Relaxed structures from a DFT study of the Rh adatom on Si-terminated MnP-type RhSi(011)

They can include metastable forms and reference structures, such as a clean host or a free molecule. Learned potentials proposed many of the starting structures, and made any amorphous part.

The clean face (14 Rh and 14 Si atoms), relaxed in r2SCAN with the first 12 atoms held:
28
Lattice="5.5444 0 0 0 7.0875 0 0 0 24" pbc="T T F"
Rh 2.784 0.329 6.5
Rh 5.533 3.873 6.5
Si 1.753 2.383 7.221
Si 1.019 5.927 7.221
Si 4.525 0.166 8.295
Si 3.791 3.71 8.295
Rh 0.011 2.221 9.017
Rh 2.761 5.764 9.017
Rh 2.784 1.676 9.281
Rh 5.533 5.22 9.281
Si 1.019 0.186 10.002
Si 1.753 3.73 10.002
Si 4.521 1.556 11.113
Si 3.796 5.1 11.113
Rh 2.764 0.058 11.833
Rh 0.008 3.602 11.833
Rh 2.782 3.067 12.022
Rh 5.534 6.611 12.022
Si 1.018 1.577 12.795
Si 1.754 5.121 12.795
Si 4.463 3.061 13.974
Si 3.854 6.605 13.974
Rh 2.693 1.579 14.569
Rh 0.079 5.122 14.569
Rh 5.526 1.024 14.826
Rh 2.791 4.568 14.826
Si 1.02 3.082 15.306
Si 1.752 6.625 15.306

A slab (56 Rh and 56 Si atoms), relaxed in r2SCAN with the first 48 atoms held:
112
Lattice="11.0889 -7.0875 0 11.0889 7.0875 0 0 0 24" pbc="T T F"
Rh 5.533 -3.215 6.5
Rh 11.077 -3.215 6.5
Rh 16.622 -3.215 6.5
Rh 2.784 0.329 6.5
Rh 8.328 0.329 6.5
Rh 13.873 0.329 6.5
Rh 19.417 0.329 6.5
Rh 11.077 3.872 6.5
Si 12.842 -4.704 7.221
Si 6.564 -1.16 7.221
Si 12.108 -1.16 7.221
Si 17.652 -1.16 7.221
Si 7.298 2.383 7.221
Si 12.842 2.383 7.221
Si 18.387 2.383 7.221
Si 12.108 5.927 7.221
Si 9.336 -3.378 8.295
Si 14.88 -3.378 8.295
Si 4.526 0.166 8.295
Si 10.07 0.166 8.295
Si 15.614 0.166 8.295
Si 21.159 0.166 8.295
Si 9.336 3.71 8.295
Si 14.88 3.71 8.295
Rh 11.1 -4.867 9.017
Rh 2.761 -1.323 9.017
Rh 8.305 -1.323 9.017
Rh 13.85 -1.323 9.017
Rh 19.394 -1.323 9.017
Rh 5.556 2.221 9.017
Rh 11.1 2.221 9.017
Rh 16.645 2.221 9.017
Rh 5.533 -1.868 9.281
Rh 11.077 -1.868 9.281
Rh 16.622 -1.868 9.281
Rh 2.784 1.676 9.281
Rh 8.328 1.676 9.281
Rh 13.873 1.676 9.281
Rh 19.417 1.676 9.281
Rh 11.077 5.219 9.281
Si 7.298 -3.357 10.002
Si 12.842 -3.357 10.002
Si 1.019 0.186 10.002
Si 6.564 0.186 10.002
Si 12.108 0.186 10.002
Si 17.652 0.186 10.002
Si 7.298 3.73 10.002
Si 12.842 3.73 10.002
Si 10.065 -5.532 11.112
Si 3.796 -1.989 11.112
Si 9.341 -1.989 11.112
Si 14.885 -1.989 11.112
Si 4.521 1.555 11.112
Si 10.065 1.555 11.112
Si 15.61 1.555 11.112
Si 9.341 5.099 11.112
Rh 5.553 -3.487 11.832
Rh 11.097 -3.487 11.832
Rh 16.642 -3.487 11.832
Rh 2.764 0.057 11.832
Rh 8.309 0.057 11.832
Rh 13.853 0.057 11.832
Rh 19.397 0.057 11.832
Rh 11.097 3.6 11.832
Rh 8.327 -4.021 12.021
Rh 13.871 -4.021 12.021
Rh 5.534 -0.477 12.021
Rh 11.079 -0.477 12.021
Rh 16.623 -0.477 12.021
Rh 8.327 3.067 12.021
Rh 13.871 3.067 12.021
Rh 11.079 6.611 12.021
Si 12.107 -5.511 12.793
Si 7.298 -1.967 12.793
Si 12.842 -1.967 12.793
Si 18.387 -1.967 12.793
Si 6.563 1.576 12.793
Si 12.107 1.576 12.793
Si 17.652 1.576 12.793
Si 12.842 5.12 12.793
Si 10.008 -4.033 13.974
Si 15.552 -4.033 13.974
Si 3.853 -0.489 13.974
Si 9.398 -0.489 13.974
Si 14.942 -0.489 13.974
Si 20.486 -0.489 13.974
Si 10.008 3.055 13.974
Si 15.552 3.055 13.974
Rh 5.623 -1.972 14.566
Rh 11.168 -1.972 14.566
Rh 16.712 -1.972 14.566
Rh 2.693 1.572 14.566
Rh 8.238 1.572 14.566
Rh 13.782 1.572 14.566
Rh 19.327 1.572 14.566
Rh 11.168 5.116 14.566
Rh 11.07 -6.069 14.821
Rh 8.335 -2.525 14.821
Rh 13.88 -2.525 14.821
Rh 5.526 1.018 14.821
Rh 11.07 1.018 14.821
Rh 16.615 1.018 14.821
Rh 8.335 4.562 14.821
Rh 13.88 4.562 14.821
Si 6.566 -4.012 15.305
Si 12.11 -4.012 15.305
Si 1.751 -0.468 15.305
Si 7.295 -0.468 15.305
Si 12.84 -0.468 15.305
Si 18.384 -0.468 15.305
Si 6.566 3.076 15.305
Si 12.11 3.076 15.305

A slab (57 Rh and 56 Si atoms), relaxed in r2SCAN with the first 48 atoms held:
113
Lattice="11.0889 -7.0875 0 11.0889 7.0875 0 0 0 24" pbc="T T F"
Rh 5.533 -3.215 6.5
Rh 11.077 -3.215 6.5
Rh 16.622 -3.215 6.5
Rh 2.784 0.329 6.5
Rh 8.328 0.329 6.5
Rh 13.873 0.329 6.5
Rh 19.417 0.329 6.5
Rh 11.077 3.872 6.5
Si 12.842 -4.704 7.221
Si 6.564 -1.16 7.221
Si 12.108 -1.16 7.221
Si 17.652 -1.16 7.221
Si 7.298 2.383 7.221
Si 12.842 2.383 7.221
Si 18.387 2.383 7.221
Si 12.108 5.927 7.221
Si 9.336 -3.378 8.295
Si 14.88 -3.378 8.295
Si 4.526 0.166 8.295
Si 10.07 0.166 8.295
Si 15.614 0.166 8.295
Si 21.159 0.166 8.295
Si 9.336 3.71 8.295
Si 14.88 3.71 8.295
Rh 11.1 -4.867 9.017
Rh 2.761 -1.323 9.017
Rh 8.305 -1.323 9.017
Rh 13.85 -1.323 9.017
Rh 19.394 -1.323 9.017
Rh 5.556 2.221 9.017
Rh 11.1 2.221 9.017
Rh 16.645 2.221 9.017
Rh 5.533 -1.868 9.281
Rh 11.077 -1.868 9.281
Rh 16.622 -1.868 9.281
Rh 2.784 1.676 9.281
Rh 8.328 1.676 9.281
Rh 13.873 1.676 9.281
Rh 19.417 1.676 9.281
Rh 11.077 5.219 9.281
Si 7.298 -3.357 10.002
Si 12.842 -3.357 10.002
Si 1.019 0.186 10.002
Si 6.564 0.186 10.002
Si 12.108 0.186 10.002
Si 17.652 0.186 10.002
Si 7.298 3.73 10.002
Si 12.842 3.73 10.002
Si 10.062 -5.527 11.114
Si 3.791 -1.983 11.111
Si 9.338 -1.987 11.11
Si 14.883 -1.993 11.096
Si 4.517 1.565 11.112
Si 10.067 1.563 11.111
Si 15.612 1.564 11.105
Si 9.341 5.104 11.113
Rh 5.548 -3.483 11.833
Rh 11.091 -3.478 11.844
Rh 16.642 -3.477 11.848
Rh 2.763 0.067 11.842
Rh 8.309 0.061 11.833
Rh 13.855 0.06 11.831
Rh 19.395 0.058 11.845
Rh 11.097 3.605 11.839
Rh 8.321 -4.015 12.027
Rh 5.533 -0.473 12.025
Rh 11.078 -0.471 12.02
Rh 16.622 -0.485 12.022
Rh 8.326 3.07 12.022
Rh 13.869 3.073 12.038
Rh 11.076 6.615 12.027
Rh 13.863 -3.988 12.055
Si 12.094 -5.505 12.789
Si 7.293 -1.965 12.793
Si 18.402 -1.969 12.804
Si 12.82 -1.945 12.813
Si 6.569 1.573 12.788
Si 12.106 1.578 12.802
Si 17.644 1.578 12.796
Si 12.832 5.126 12.801
Si 15.566 -4.078 13.946
Si 14.953 -0.497 13.867
Si 10.005 -4.035 13.983
Si 3.851 -0.495 13.973
Si 9.391 -0.502 13.96
Si 20.476 -0.49 13.993
Si 10.005 3.072 13.982
Si 15.55 3.064 13.961
Rh 5.622 -1.97 14.571
Rh 11.182 -1.964 14.583
Rh 16.697 -2.007 14.581
Rh 2.685 1.557 14.554
Rh 8.239 1.572 14.56
Rh 13.797 1.557 14.556
Rh 19.312 1.57 14.566
Rh 11.165 5.117 14.586
Rh 11.064 -6.066 14.823
Rh 13.94 -2.58 14.79
Rh 8.335 -2.53 14.821
Rh 5.527 1.012 14.821
Rh 11.05 1.007 14.808
Rh 8.326 4.571 14.85
Rh 13.878 4.563 14.825
Rh 16.612 1.051 14.885
Si 6.559 -3.998 15.329
Si 12.118 -4.007 15.309
Si 1.749 -0.469 15.316
Si 7.302 -0.47 15.313
Si 18.357 -0.463 15.347
Si 6.575 3.057 15.321
Si 12.116 3.055 15.306
Si 12.677 -0.468 15.585
Rh 14.795 -0.525 16.208

A slab (57 Rh and 56 Si atoms), relaxed in r2SCAN with the first 48 atoms held:
113
Lattice="11.0889 -7.0875 0 11.0889 7.0875 0 0 0 24" pbc="T T F"
Rh 5.533 -3.215 6.5
Rh 11.077 -3.215 6.5
Rh 16.622 -3.215 6.5
Rh 2.784 0.329 6.5
Rh 8.328 0.329 6.5
Rh 13.873 0.329 6.5
Rh 19.417 0.329 6.5
Rh 11.077 3.872 6.5
Si 12.842 -4.704 7.221
Si 6.564 -1.16 7.221
Si 12.108 -1.16 7.221
Si 17.652 -1.16 7.221
Si 7.298 2.383 7.221
Si 12.842 2.383 7.221
Si 18.387 2.383 7.221
Si 12.108 5.927 7.221
Si 9.336 -3.378 8.295
Si 14.88 -3.378 8.295
Si 4.526 0.166 8.295
Si 10.07 0.166 8.295
Si 15.614 0.166 8.295
Si 21.159 0.166 8.295
Si 9.336 3.71 8.295
Si 14.88 3.71 8.295
Rh 11.1 -4.867 9.017
Rh 2.761 -1.323 9.017
Rh 8.305 -1.323 9.017
Rh 13.85 -1.323 9.017
Rh 19.394 -1.323 9.017
Rh 5.556 2.221 9.017
Rh 11.1 2.221 9.017
Rh 16.645 2.221 9.017
Rh 5.533 -1.868 9.281
Rh 11.077 -1.868 9.281
Rh 16.622 -1.868 9.281
Rh 2.784 1.676 9.281
Rh 8.328 1.676 9.281
Rh 13.873 1.676 9.281
Rh 19.417 1.676 9.281
Rh 11.077 5.219 9.281
Si 7.298 -3.357 10.002
Si 12.842 -3.357 10.002
Si 1.019 0.186 10.002
Si 6.564 0.186 10.002
Si 12.108 0.186 10.002
Si 17.652 0.186 10.002
Si 7.298 3.73 10.002
Si 12.842 3.73 10.002
Si 10.069 -5.54 11.114
Si 3.79 -1.995 11.116
Si 9.332 -2.003 11.103
Si 14.9 -1.99 11.096
Si 4.522 1.544 11.109
Si 10.067 1.555 11.105
Si 15.613 1.556 11.108
Si 9.349 5.097 11.114
Rh 5.548 -3.492 11.839
Rh 11.094 -3.495 11.836
Rh 16.648 -3.497 11.822
Rh 2.762 0.05 11.841
Rh 8.301 0.054 11.808
Rh 13.853 0.063 11.809
Rh 19.402 0.053 11.838
Rh 11.099 3.589 11.844
Rh 8.326 -4.025 12.025
Rh 13.881 -4.025 12.024
Rh 5.528 -0.483 12.02
Rh 11.064 -0.483 11.989
Rh 16.623 -0.48 12.018
Rh 8.332 3.061 12.023
Rh 13.868 3.056 12.036
Rh 11.084 6.615 12.036
Si 12.845 -1.942 12.717
Si 12.113 -5.515 12.832
Si 7.288 -1.971 12.778
Si 18.392 -1.972 12.786
Si 6.573 1.564 12.789
Si 12.12 1.551 12.806
Si 17.653 1.569 12.79
Si 12.841 5.113 12.799
Si 9.389 -0.5 13.923
Si 10.04 -4.068 13.981
Si 15.57 -4.083 13.951
Si 3.847 -0.504 13.984
Si 14.906 -0.525 13.976
Si 20.506 -0.492 13.986
Si 10.017 3.03 13.981
Si 15.537 3.022 13.986
Rh 11.146 -1.997 14.409
Rh 16.717 -1.995 14.538
Rh 5.621 -1.994 14.557
Rh 2.686 1.544 14.587
Rh 13.78 1.516 14.602
Rh 8.247 1.55 14.567
Rh 19.33 1.557 14.566
Rh 11.172 5.099 14.575
Rh 13.88 -2.613 14.679
Rh 8.339 -2.547 14.791
Rh 5.536 0.995 14.819
Rh 11.075 0.971 14.816
Rh 16.609 0.988 14.807
Rh 8.342 4.544 14.811
Rh 13.876 4.537 14.823
Rh 11.073 -6.047 14.879
Si 6.564 -4.035 15.295
Si 1.753 -0.486 15.323
Si 7.306 -0.498 15.296
Si 18.388 -0.488 15.292
Si 12.114 3.036 15.318
Si 6.574 3.06 15.299
Si 12.848 -0.569 15.445
Si 12.142 -3.99 15.499
Rh 12.091 -2.18 16.909

A slab (57 Rh and 56 Si atoms), relaxed in r2SCAN with the first 48 atoms held:
113
Lattice="11.0889 -7.0875 0 11.0889 7.0875 0 0 0 24" pbc="T T F"
Rh 5.533 -3.215 6.5
Rh 11.077 -3.215 6.5
Rh 16.622 -3.215 6.5
Rh 2.784 0.329 6.5
Rh 8.328 0.329 6.5
Rh 13.873 0.329 6.5
Rh 19.417 0.329 6.5
Rh 11.077 3.872 6.5
Si 12.842 -4.704 7.221
Si 6.564 -1.16 7.221
Si 12.108 -1.16 7.221
Si 17.652 -1.16 7.221
Si 7.298 2.383 7.221
Si 12.842 2.383 7.221
Si 18.387 2.383 7.221
Si 12.108 5.927 7.221
Si 9.336 -3.378 8.295
Si 14.88 -3.378 8.295
Si 4.526 0.166 8.295
Si 10.07 0.166 8.295
Si 15.614 0.166 8.295
Si 21.159 0.166 8.295
Si 9.336 3.71 8.295
Si 14.88 3.71 8.295
Rh 11.1 -4.867 9.017
Rh 2.761 -1.323 9.017
Rh 8.305 -1.323 9.017
Rh 13.85 -1.323 9.017
Rh 19.394 -1.323 9.017
Rh 5.556 2.221 9.017
Rh 11.1 2.221 9.017
Rh 16.645 2.221 9.017
Rh 5.533 -1.868 9.281
Rh 11.077 -1.868 9.281
Rh 16.622 -1.868 9.281
Rh 2.784 1.676 9.281
Rh 8.328 1.676 9.281
Rh 13.873 1.676 9.281
Rh 19.417 1.676 9.281
Rh 11.077 5.219 9.281
Si 7.298 -3.357 10.002
Si 12.842 -3.357 10.002
Si 1.019 0.186 10.002
Si 6.564 0.186 10.002
Si 12.108 0.186 10.002
Si 17.652 0.186 10.002
Si 7.298 3.73 10.002
Si 12.842 3.73 10.002
Si 10.067 -5.55 11.117
Si 3.792 -1.998 11.114
Si 9.314 -2.011 11.1
Si 14.899 -1.965 11.142
Si 4.534 1.538 11.105
Si 15.602 1.545 11.136
Si 10.049 1.582 11.1
Si 9.34 5.11 11.121
Rh 5.547 -3.497 11.84
Rh 11.087 -3.498 11.832
Rh 16.652 -3.483 11.814
Rh 2.768 0.049 11.841
Rh 8.284 0.057 11.809
Rh 13.786 0.074 11.775
Rh 11.103 3.61 11.834
Rh 19.411 0.056 11.871
Rh 8.323 -4.032 12.021
Rh 13.895 -4.046 11.988
Rh 5.527 -0.491 12.015
Rh 11.011 -0.454 11.974
Rh 16.624 -0.484 11.978
Rh 8.328 3.079 12.031
Rh 11.093 6.61 12.031
Rh 13.873 3.05 12.058
Si 12.74 -1.917 12.585
Si 12.108 -5.515 12.85
Si 7.288 -1.98 12.779
Si 18.369 -1.965 12.817
Si 17.628 1.547 12.805
Si 6.581 1.562 12.788
Si 12.131 1.559 12.781
Si 12.85 5.125 12.795
Si 15.656 -4.094 13.916
Si 9.371 -0.506 13.935
Si 10.072 -4.061 14.016
Si 3.878 -0.488 13.969
Si 20.566 -0.442 14.006
Si 15.554 2.992 13.97
Si 10.013 3.095 13.959
Rh 14.002 -2.523 14.361
Rh 11.182 -1.983 14.431
Rh 5.632 -1.992 14.563
Rh 13.803 1.451 14.62
Rh 2.729 1.584 14.578
Rh 8.257 1.569 14.56
Rh 19.329 1.582 14.551
Rh 11.208 5.132 14.591
Rh 16.729 -2.023 14.733
Rh 8.349 -2.548 14.789
Rh 5.555 1.012 14.836
Rh 11.034 1.034 14.766
Rh 13.908 4.547 14.804
Rh 8.363 4.577 14.832
Rh 11.122 -5.992 14.924
Rh 16.597 1.005 14.916
Si 6.572 -4.028 15.308
Si 1.796 -0.454 15.33
Si 7.315 -0.493 15.299
Si 18.426 -0.453 15.274
Si 12.16 3.037 15.27
Si 12.621 -0.467 15.436
Si 6.625 3.056 15.361
Si 12.327 -3.834 15.478
Si 14.989 -0.65 15.565
Rh 13.356 -2.018 16.819
